Relaxed structures from a DFT study of GaEt3 adsorbed on chlorinated monoclinic HfO2(-111), with 2.3 terminal Cl and 6.9 bridging Cl per nm²

They can include metastable forms and reference structures, such as a clean host or a free molecule. Learned potentials proposed many of the starting structures, and made any amorphous part.

A slab (C6Cl24GaH15Hf36O60), relaxed in r2SCAN+rVV10 with the first 42 atoms held:
142
Lattice="11.8704 0 0 -4.9449 11.0328 0 0 0 32" pbc="T T F"
Cl 4.511 2.11 5
Cl -1.092 5.788 5.001
Cl 5.171 9.465 5
Cl -0.351 2.509 5.469
Cl 5.913 6.187 5.468
Cl 0.31 9.863 5.469
Cl 7.944 3.608 5.684
Cl 2.34 7.286 5.684
Cl -3.265 10.963 5.684
Cl 7.888 0.628 5.99
Cl 2.283 4.305 5.99
Cl -3.322 7.982 5.99
O 10.39 0.469 7.192
Hf 9.594 2.335 7.177
O 4.785 4.146 7.191
Hf 3.989 6.012 7.177
O -0.821 7.824 7.192
Hf -1.616 9.69 7.177
Hf 3.752 2.41 7.281
Hf -1.853 6.087 7.281
Hf 4.412 9.765 7.281
O 4.139 0.48 7.472
O -1.466 4.158 7.473
O 4.799 7.835 7.473
Hf 6.124 0.074 7.667
Hf 0.519 3.752 7.667
Hf 6.784 7.429 7.666
O 1.78 2.051 7.759
O 8.045 5.729 7.76
O 2.44 9.406 7.759
Hf 0.452 0.42 7.875
Hf 6.717 4.098 7.874
Hf 1.112 7.775 7.874
O 5.896 2.092 8.122
O 0.29 5.77 8.122
O 6.556 9.447 8.122
O -0.585 2.196 8.509
O 5.681 5.873 8.509
O 0.076 9.551 8.509
O 8.383 2.891 8.671
O 2.777 6.569 8.671
O -2.828 10.246 8.671
O 3.761 2.921 9.388
O -1.846 6.6 9.388
O 4.419 10.276 9.388
O 6.624 0.19 9.747
O 1.019 3.868 9.747
O 7.283 7.545 9.748
O 0.229 0.289 9.986
O 6.494 3.966 9.985
O 0.89 7.645 9.986
Hf 5.441 2.03 10.279
Hf -0.169 5.712 10.285
Hf 6.098 9.387 10.284
O -1.413 4.087 10.449
O 4.192 0.41 10.452
O 4.851 7.763 10.451
Hf -0.274 2.315 10.622
Hf 5.992 5.993 10.623
Hf 0.388 9.67 10.624
Hf 8.527 3.478 10.666
Hf 2.922 7.155 10.669
Hf -2.683 10.832 10.668
O 9.672 1.692 10.827
O 4.066 5.367 10.832
O -1.537 9.047 10.828
Hf 8.431 0.06 10.982
Hf 2.818 3.74 10.977
Hf -2.781 7.418 10.982
O 1.755 1.819 11.294
O 8.019 5.499 11.294
O 2.415 9.174 11.299
O 7.239 1.908 11.514
O 1.631 5.587 11.517
O -3.971 9.263 11.517
O 4.497 2.842 11.883
O -1.109 6.522 11.884
O 5.157 10.198 11.882
O -0.12 2.908 12.639
O 6.138 6.581 12.643
O 0.535 10.26 12.644
O 8.848 3.588 12.748
O 3.24 7.258 12.753
O -2.366 10.941 12.751
O 7.975 0.001 13.147
O 2.374 3.679 13.139
O -3.236 7.357 13.146
Hf 1.545 1.676 13.411
Hf 7.814 5.358 13.411
Hf 2.207 9.033 13.416
O 0.207 0.057 13.505
O 6.475 3.739 13.492
O 0.868 7.414 13.512
Hf 7.736 2.023 13.568
Hf 2.126 5.7 13.573
Hf -3.479 9.378 13.575
O 9.72 1.623 13.8
O 4.109 5.295 13.831
O -1.494 8.979 13.81
Hf 4.505 3.363 13.96
Hf -1.106 7.048 13.997
Hf 5.16 10.725 13.995
O 3.461 1.63 14.116
Hf -1.353 3.444 14.134
O -2.141 5.307 14.116
Hf 4.913 7.12 14.142
O 4.126 8.983 14.11
Hf -0.694 10.799 14.141
Cl 5.977 1.491 15.252
Cl 0.382 5.143 15.269
Cl 6.645 8.819 15.27
Cl 0.306 2.165 15.599
Cl 6.582 5.838 15.602
Cl 0.981 9.541 15.607
Cl 8.59 3.254 15.806
Cl 2.982 6.945 15.814
Cl -2.629 10.616 15.808
Cl 3.731 3.66 16.282
Cl -1.819 7.347 16.288
Cl 4.446 11.022 16.283
H 4.565 0.663 17.619
H 7.063 1.283 17.909
H 6.601 4.055 17.992
H 1.666 2.033 18.104
H 4.806 5.887 18.107
H 1.791 10.66 18.407
C 6.5 0.674 18.622
C 5.002 0.97 18.578
Ga 4.537 2.874 18.888
C 5.981 4.223 18.88
C 5.489 5.669 18.933
H 6.307 6.395 18.883
H 2.427 4.283 19.079
C 1.688 2.241 19.177
H 4.473 0.365 19.323
H 0.672 2.519 19.475
C 2.718 3.319 19.512
H 6.916 0.899 19.607
H 1.923 1.296 19.673
H 6.642 4.015 19.731
H 4.936 5.867 19.854
H 2.756 3.484 20.595

A slab (C6Cl24GaH15Hf36O60), relaxed in r2SCAN+rVV10 with the first 42 atoms held:
142
Lattice="11.8704 0 0 -4.9449 11.0328 0 0 0 32" pbc="T T F"
Cl 4.511 2.11 5
Cl -1.092 5.788 5.001
Cl 5.171 9.465 5
Cl -0.351 2.509 5.469
Cl 5.913 6.187 5.468
Cl 0.31 9.863 5.469
Cl 7.944 3.608 5.684
Cl 2.34 7.286 5.684
Cl -3.265 10.963 5.684
Cl 7.888 0.628 5.99
Cl 2.283 4.305 5.99
Cl -3.322 7.982 5.99
O 10.39 0.469 7.192
Hf 9.594 2.335 7.177
O 4.785 4.146 7.191
Hf 3.989 6.012 7.177
O -0.821 7.824 7.192
Hf -1.616 9.69 7.177
Hf 3.752 2.41 7.281
Hf -1.853 6.087 7.281
Hf 4.412 9.765 7.281
O 4.139 0.48 7.472
O -1.466 4.158 7.473
O 4.799 7.835 7.473
Hf 6.124 0.074 7.667
Hf 0.519 3.752 7.667
Hf 6.784 7.429 7.666
O 1.78 2.051 7.759
O 8.045 5.729 7.76
O 2.44 9.406 7.759
Hf 0.452 0.42 7.875
Hf 6.717 4.098 7.874
Hf 1.112 7.775 7.874
O 5.896 2.092 8.122
O 0.29 5.77 8.122
O 6.556 9.447 8.122
O -0.585 2.196 8.509
O 5.681 5.873 8.509
O 0.076 9.551 8.509
O 8.383 2.891 8.671
O 2.777 6.569 8.671
O -2.828 10.246 8.671
O 3.761 2.921 9.388
O -1.846 6.6 9.388
O 4.42 10.276 9.388
O 6.624 0.19 9.747
O 1.02 3.868 9.747
O 7.283 7.545 9.747
O 0.23 0.289 9.986
O 6.494 3.966 9.985
O 0.89 7.645 9.986
Hf 5.442 2.03 10.279
Hf -0.169 5.712 10.285
Hf 6.099 9.387 10.284
O -1.413 4.087 10.449
O 4.193 0.41 10.451
O 4.851 7.763 10.451
Hf -0.274 2.314 10.622
Hf 5.992 5.993 10.623
Hf 0.388 9.671 10.624
Hf 8.528 3.478 10.666
Hf 2.922 7.154 10.669
Hf -2.682 10.832 10.668
O 9.672 1.692 10.827
O 4.066 5.367 10.832
O -1.537 9.047 10.828
Hf 8.431 0.06 10.982
Hf 2.818 3.74 10.977
Hf -2.781 7.418 10.982
O 1.756 1.819 11.294
O 8.02 5.499 11.293
O 2.415 9.174 11.298
O 7.239 1.908 11.514
O 1.632 5.587 11.517
O -3.971 9.263 11.516
O 4.498 2.842 11.883
O -1.109 6.522 11.884
O 5.157 10.198 11.882
O -0.119 2.908 12.639
O 6.138 6.581 12.643
O 0.536 10.26 12.644
O 8.848 3.588 12.748
O 3.241 7.258 12.753
O -2.365 10.941 12.751
O 7.975 0.001 13.147
O 2.374 3.679 13.139
O -3.235 7.357 13.146
Hf 1.546 1.676 13.411
Hf 7.815 5.358 13.41
Hf 2.208 9.033 13.416
O 0.208 0.056 13.505
O 6.476 3.739 13.491
O 0.869 7.413 13.512
Hf 7.737 2.023 13.568
Hf 2.126 5.7 13.573
Hf -3.478 9.378 13.574
O 9.721 1.623 13.799
O 4.11 5.295 13.831
O -1.493 8.979 13.81
Hf 4.506 3.363 13.96
Hf -1.105 7.048 13.997
Hf 5.161 10.724 13.994
O 3.462 1.63 14.117
Hf -1.352 3.444 14.134
O -2.14 5.307 14.116
Hf 4.914 7.12 14.142
O 4.127 8.982 14.11
Hf -0.693 10.798 14.142
Cl 5.979 1.49 15.252
Cl 0.383 5.142 15.269
Cl 6.646 8.818 15.269
Cl 0.307 2.164 15.598
Cl 6.584 5.838 15.601
Cl 0.983 9.541 15.606
Cl 8.592 3.253 15.806
Cl 2.983 6.944 15.815
Cl -2.628 10.615 15.808
Cl 3.735 3.66 16.282
Cl -1.817 7.347 16.288
Cl 4.448 11.022 16.283
H 4.566 0.646 17.605
H 7.069 1.239 17.911
H 6.629 4.014 17.962
H 1.666 2.087 18.105
H 4.859 5.869 18.112
H 1.777 10.618 18.403
C 6.496 0.634 18.619
C 5 0.946 18.568
Ga 4.562 2.857 18.879
C 6.024 4.186 18.86
C 5.551 5.637 18.927
H 6.378 6.353 18.869
H 2.482 4.305 19.104
C 1.702 2.278 19.181
H 4.461 0.345 19.309
H 0.694 2.572 19.492
C 2.756 3.33 19.521
H 6.909 0.852 19.607
H 1.922 1.321 19.661
H 6.695 3.965 19.7
H 5.014 5.837 19.857
H 2.808 3.48 20.607

A slab (C6Cl24GaH15Hf36O60), relaxed in r2SCAN+rVV10 with the first 42 atoms held:
142
Lattice="11.8704 0 0 -4.9449 11.0328 0 0 0 32" pbc="T T F"
Cl 4.511 2.11 5
Cl -1.092 5.788 5.001
Cl 5.171 9.465 5
Cl -0.351 2.509 5.469
Cl 5.913 6.187 5.468
Cl 0.31 9.863 5.469
Cl 7.944 3.608 5.684
Cl 2.34 7.286 5.684
Cl -3.265 10.963 5.684
Cl 7.888 0.628 5.99
Cl 2.283 4.305 5.99
Cl -3.322 7.982 5.99
O 10.39 0.469 7.192
Hf 9.594 2.335 7.177
O 4.785 4.146 7.191
Hf 3.989 6.012 7.177
O -0.821 7.824 7.192
Hf -1.616 9.69 7.177
Hf 3.752 2.41 7.281
Hf -1.853 6.087 7.281
Hf 4.412 9.765 7.281
O 4.139 0.48 7.472
O -1.466 4.158 7.473
O 4.799 7.835 7.473
Hf 6.124 0.074 7.667
Hf 0.519 3.752 7.667
Hf 6.784 7.429 7.666
O 1.78 2.051 7.759
O 8.045 5.729 7.76
O 2.44 9.406 7.759
Hf 0.452 0.42 7.875
Hf 6.717 4.098 7.874
Hf 1.112 7.775 7.874
O 5.896 2.092 8.122
O 0.29 5.77 8.122
O 6.556 9.447 8.122
O -0.585 2.196 8.509
O 5.681 5.873 8.509
O 0.076 9.551 8.509
O 8.383 2.891 8.671
O 2.777 6.569 8.671
O -2.828 10.246 8.671
O 3.761 2.921 9.388
O -1.846 6.6 9.388
O 4.42 10.275 9.387
O 6.624 0.19 9.747
O 1.02 3.868 9.746
O 7.283 7.545 9.748
O 0.229 0.289 9.986
O 6.494 3.966 9.985
O 0.89 7.644 9.986
Hf 5.442 2.029 10.28
Hf -0.169 5.712 10.285
Hf 6.099 9.386 10.284
O 4.192 0.41 10.45
O -1.413 4.087 10.448
O 4.851 7.763 10.451
Hf -0.274 2.314 10.623
Hf 5.992 5.992 10.624
Hf 0.387 9.67 10.624
Hf 8.528 3.478 10.667
Hf 2.922 7.154 10.668
Hf -2.683 10.832 10.668
O 9.672 1.691 10.828
O 4.066 5.365 10.832
O -1.538 9.047 10.828
Hf 8.431 0.06 10.982
Hf 2.818 3.738 10.977
Hf -2.781 7.418 10.982
O 1.755 1.82 11.295
O 8.02 5.499 11.294
O 2.415 9.173 11.297
O 7.239 1.908 11.514
O 1.632 5.585 11.517
O -3.971 9.264 11.515
O 4.497 2.838 11.884
O -1.109 6.522 11.883
O 5.156 10.196 11.882
O -0.121 2.908 12.641
O 6.137 6.579 12.644
O 0.535 10.261 12.643
O 8.849 3.588 12.748
O 3.241 7.256 12.753
O -2.365 10.943 12.751
O 7.977 0.001 13.144
O 2.375 3.677 13.141
O -3.237 7.357 13.146
Hf 1.545 1.675 13.414
Hf 7.815 5.357 13.412
Hf 2.207 9.032 13.414
O 0.205 0.058 13.503
O 6.476 3.739 13.493
O 0.869 7.412 13.509
Hf 7.739 2.023 13.567
Hf 2.125 5.699 13.572
Hf -3.48 9.378 13.573
O 9.722 1.623 13.803
O 4.109 5.292 13.832
O -1.494 8.978 13.806
Hf 4.507 3.36 13.962
Hf -1.105 7.048 13.997
Hf 5.158 10.723 13.994
O 3.458 1.629 14.129
Hf -1.351 3.445 14.138
O -2.139 5.308 14.115
Hf 4.912 7.118 14.143
O 4.123 8.981 14.112
Hf -0.694 10.797 14.143
Cl 5.987 1.478 15.244
Cl 0.382 5.145 15.267
Cl 6.64 8.821 15.266
Cl 0.313 2.17 15.603
Cl 6.585 5.846 15.604
Cl 0.981 9.53 15.603
Cl 8.588 3.258 15.807
Cl 2.984 6.935 15.818
Cl -2.642 10.607 15.799
Cl 3.792 3.665 16.297
Cl -1.816 7.346 16.288
Cl 4.438 11.024 16.283
H 4.518 0.462 17.42
H 6.347 4.092 17.943
H 1.432 4.208 17.93
H 6.842 1.359 18.027
H 1.555 1.647 18.174
H 1.758 10.678 18.401
C 4.792 0.721 18.45
C 6.304 0.635 18.644
Ga 3.872 2.431 18.866
H 0.08 3.566 18.865
C 1.17 3.678 18.85
C 1.898 2.338 18.951
C 6.267 4.193 19.029
H -0.656 10.989 19.055
H 4.225 4.909 19.179
H 6.693 5.166 19.294
H 6.911 3.428 19.466
C 4.819 4.046 19.5
H 6.582 0.847 19.68
H 1.437 4.339 19.678
H 1.646 1.848 19.9
H 4.776 4.054 20.595

A slab (C6Cl24GaH15Hf36O60), relaxed in r2SCAN+rVV10 with the first 42 atoms held:
142
Lattice="11.8704 0 0 -4.9449 11.0328 0 0 0 32" pbc="T T F"
Cl 4.511 2.11 5
Cl -1.092 5.788 5.001
Cl 5.171 9.465 5
Cl -0.351 2.509 5.469
Cl 5.913 6.187 5.468
Cl 0.31 9.863 5.469
Cl 7.944 3.608 5.684
Cl 2.34 7.286 5.684
Cl -3.265 10.963 5.684
Cl 7.888 0.628 5.99
Cl 2.283 4.305 5.99
Cl -3.322 7.982 5.99
O 10.39 0.469 7.192
Hf 9.594 2.335 7.177
O 4.785 4.146 7.191
Hf 3.989 6.012 7.177
O -0.821 7.824 7.192
Hf -1.616 9.69 7.177
Hf 3.752 2.41 7.281
Hf -1.853 6.087 7.281
Hf 4.412 9.765 7.281
O 4.139 0.48 7.472
O -1.466 4.158 7.473
O 4.799 7.835 7.473
Hf 6.124 0.074 7.667
Hf 0.519 3.752 7.667
Hf 6.784 7.429 7.666
O 1.78 2.051 7.759
O 8.045 5.729 7.76
O 2.44 9.406 7.759
Hf 0.452 0.42 7.875
Hf 6.717 4.098 7.874
Hf 1.112 7.775 7.874
O 5.896 2.092 8.122
O 0.29 5.77 8.122
O 6.556 9.447 8.122
O -0.585 2.196 8.509
O 5.681 5.873 8.509
O 0.076 9.551 8.509
O 8.383 2.891 8.671
O 2.777 6.569 8.671
O -2.828 10.246 8.671
O 3.759 2.923 9.388
O -1.846 6.598 9.389
O 4.42 10.275 9.388
O 6.624 0.19 9.747
O 1.018 3.868 9.748
O 7.284 7.545 9.747
O 0.229 0.288 9.986
O 6.495 3.967 9.986
O 0.89 7.644 9.986
Hf 5.436 2.034 10.285
Hf -0.167 5.71 10.285
Hf 6.102 9.385 10.278
O 4.192 0.409 10.45
O -1.414 4.086 10.451
O 4.852 7.765 10.453
Hf -0.273 2.315 10.622
Hf 5.992 5.993 10.624
Hf 0.387 9.669 10.623
Hf 8.527 3.477 10.668
Hf 2.922 7.154 10.668
Hf -2.682 10.832 10.667
O 9.671 1.689 10.829
O 4.067 5.37 10.828
O -1.538 9.046 10.828
Hf 8.423 0.063 10.976
Hf 2.824 3.741 10.982
Hf -2.78 7.415 10.983
O 1.756 1.82 11.293
O 8.02 5.497 11.298
O 2.415 9.175 11.296
O 7.236 1.909 11.517
O 1.633 5.586 11.518
O -3.971 9.262 11.515
O 4.496 2.845 11.884
O -1.108 6.521 11.884
O 5.158 10.198 11.881
O -0.124 2.906 12.639
O 6.142 6.583 12.644
O 0.539 10.26 12.643
O -2.361 10.941 12.749
O 8.845 3.582 12.751
O 3.238 7.264 12.753
O 7.978 0.001 13.139
O 2.37 3.679 13.146
O -3.234 7.357 13.147
Hf 1.551 1.679 13.409
Hf 7.811 5.355 13.415
Hf 2.205 9.031 13.414
O 0.212 0.06 13.491
O 6.474 3.736 13.511
O 0.867 7.412 13.511
Hf 7.732 2.022 13.572
Hf 2.126 5.7 13.576
Hf -3.473 9.377 13.571
O 9.718 1.618 13.815
O 4.112 5.301 13.808
O -1.49 8.978 13.808
Hf 4.5 3.37 13.996
Hf -1.107 7.046 13.997
Hf 5.168 10.719 13.955
O 3.466 1.628 14.112
Hf -1.352 3.442 14.136
O -2.141 5.304 14.111
Hf 4.911 7.121 14.141
O 4.123 8.986 14.116
Hf -0.691 10.799 14.139
Cl 5.985 1.468 15.267
Cl 0.377 5.143 15.273
Cl 6.64 8.841 15.255
Cl 0.311 2.16 15.595
Cl 6.582 5.857 15.607
Cl 0.973 9.524 15.61
Cl 8.589 3.261 15.81
Cl 2.979 6.934 15.808
Cl -2.622 10.617 15.809
Cl 3.775 3.664 16.285
Cl -1.841 7.344 16.284
Cl 4.383 11.019 16.266
H 4.991 8.319 17.649
H 7.329 1.234 17.991
H 7.092 9.792 17.985
H 10.578 2.429 18.064
H 1.033 1.313 18.279
H 6.342 7.421 18.355
C 5.65 8.253 18.522
C 6.369 9.576 18.78
Ga 10.113 0.107 18.964
C 10.918 1.916 18.972
H 0.998 2.931 18.971
H 2.9 9.973 18.959
C 7.314 1.044 19.068
C 0.574 1.925 19.06
H 6.27 0.885 19.355
H 5.009 7.977 19.363
C 3.264 10.891 19.432
H 7.648 1.964 19.553
H 6.973 9.504 19.692
H 10.485 2.49 19.798
H 0.916 1.515 20.014
H 3.214 10.704 20.512

The free adsorbate (C6GaH15), relaxed in r2SCAN+rVV10:
22
C6GaH15
Ga 0.002 -0.003 0.013
C 1.958 -2.184 -0.425
C 0.465 -1.899 -0.258
H 2.163 -3.246 -0.585
H 2.377 -1.642 -1.275
H 2.525 -1.876 0.456
H 0.053 -2.471 0.581
H -0.094 -2.251 -1.133
C 0.924 2.81 0.144
C 1.411 1.374 -0.047
H 0.416 2.938 1.102
H 1.743 3.534 0.112
H 0.209 3.097 -0.631
H 1.941 1.268 -1.001
H 2.158 1.115 0.713
C -2.888 -0.617 0.237
C -1.869 0.516 0.353
H -2.897 -1.048 -0.767
H -2.661 -1.433 0.927
H -3.907 -0.284 0.454
H -1.903 0.962 1.354
H -2.124 1.339 -0.325
